Relaxed point defects in YCu3Ti4O12 (Im-3)

Each is one defect in a periodic cell, named by the atoms that it adds and removes. Nearby atoms may have rearranged, and its site needn't be the most stable one. Unless it was free, the lattice is the bulk crystal's, which may come from another functional.

One O vacancy (Cu12O47Ti16Y4, net moment 6 μB), relaxed in r2SCAN:
79
Lattice="7.404 7.404 0 0 -7.404 7.404 7.404 0 -7.404" pbc="T T T"
O 11.174 2.449 -5.936
O 11.125 5.052 -5.878
Ti 9.496 1.896 -5.603
Ti 12.96 5.577 -5.538
O 7.404 -1.086 -5.243
O 8.913 3.662 -5.035
O 13.335 3.73 -5.013
Cu 7.404 0.109 -3.772
Cu 7.404 -3.679 -3.673
Cu 3.698 0.001 -3.692
Cu 11.11 0.001 -3.692
O 9.802 1.516 -3.738
O 12.425 1.534 -3.702
Cu 7.404 3.65 -3.724
O 9.795 5.884 -3.696
O 12.426 5.885 -3.687
Y 11.152 3.748 -3.632
O 8.921 3.701 -2.397
O 13.293 3.701 -2.371
O 7.404 1.326 -2.266
O 7.404 -1.331 -2.122
Ti 9.263 5.538 -1.855
Ti 5.583 -1.837 -1.841
Ti 9.225 -1.837 -1.841
Ti 12.959 1.843 -1.835
Ti 5.558 1.851 -1.849
Ti 9.25 1.851 -1.849
O 11.105 2.393 -1.524
O 11.105 5.027 -1.528
O 2.187 0 -1.31
O 5.226 0.004 -1.306
O 9.582 0.004 -1.306
O 12.621 0 -1.31
Cu 7.404 -3.716 0.042
O 6.087 -2.2 0.02
O 8.721 -2.2 0.02
Cu 3.712 -0.014 -0.001
Y 7.404 -0.031 -0.006
Cu 11.095 -0.014 -0.001
O 6.11 2.18 -0.008
O 8.698 2.18 -0.008
Cu 7.404 3.706 0.002
Cu 11.068 3.757 -0.029
O 6.096 5.224 0.016
O 8.712 5.224 0.016
O 6.128 -5.255 0.057
O 8.68 -5.255 0.057
O 2.19 0.038 1.324
O 5.228 0.013 1.324
O 9.58 0.013 1.324
O 12.618 0.038 1.324
O 3.634 -4.955 1.468
O 3.683 -2.352 1.526
Ti 5.312 -5.508 1.801
Ti 5.554 -1.857 1.86
Ti 9.254 -1.857 1.86
Ti 1.848 -1.827 1.866
Ti 5.619 1.846 1.876
Ti 9.189 1.846 1.876
O 7.404 -1.327 2.202
O 7.404 1.298 2.221
O 1.473 -3.674 2.391
O 5.895 -3.742 2.369
O 2.383 -5.87 3.702
O 5.006 -5.888 3.666
O 2.382 -1.519 3.717
O 5.013 -1.519 3.708
Cu 7.404 -0.026 3.726
Y 3.656 -3.656 3.772
O 1.515 -3.703 5.033
O 5.886 -3.703 5.007
O 7.404 -1.314 5.245
O 7.404 1.315 5.224
Ti 5.545 -1.866 5.549
Ti 1.849 -5.561 5.569
O 3.703 -5.011 5.88
O 3.702 -2.377 5.876
Y 7.404 -0.068 7.311
Cu 3.74 -3.647 7.375
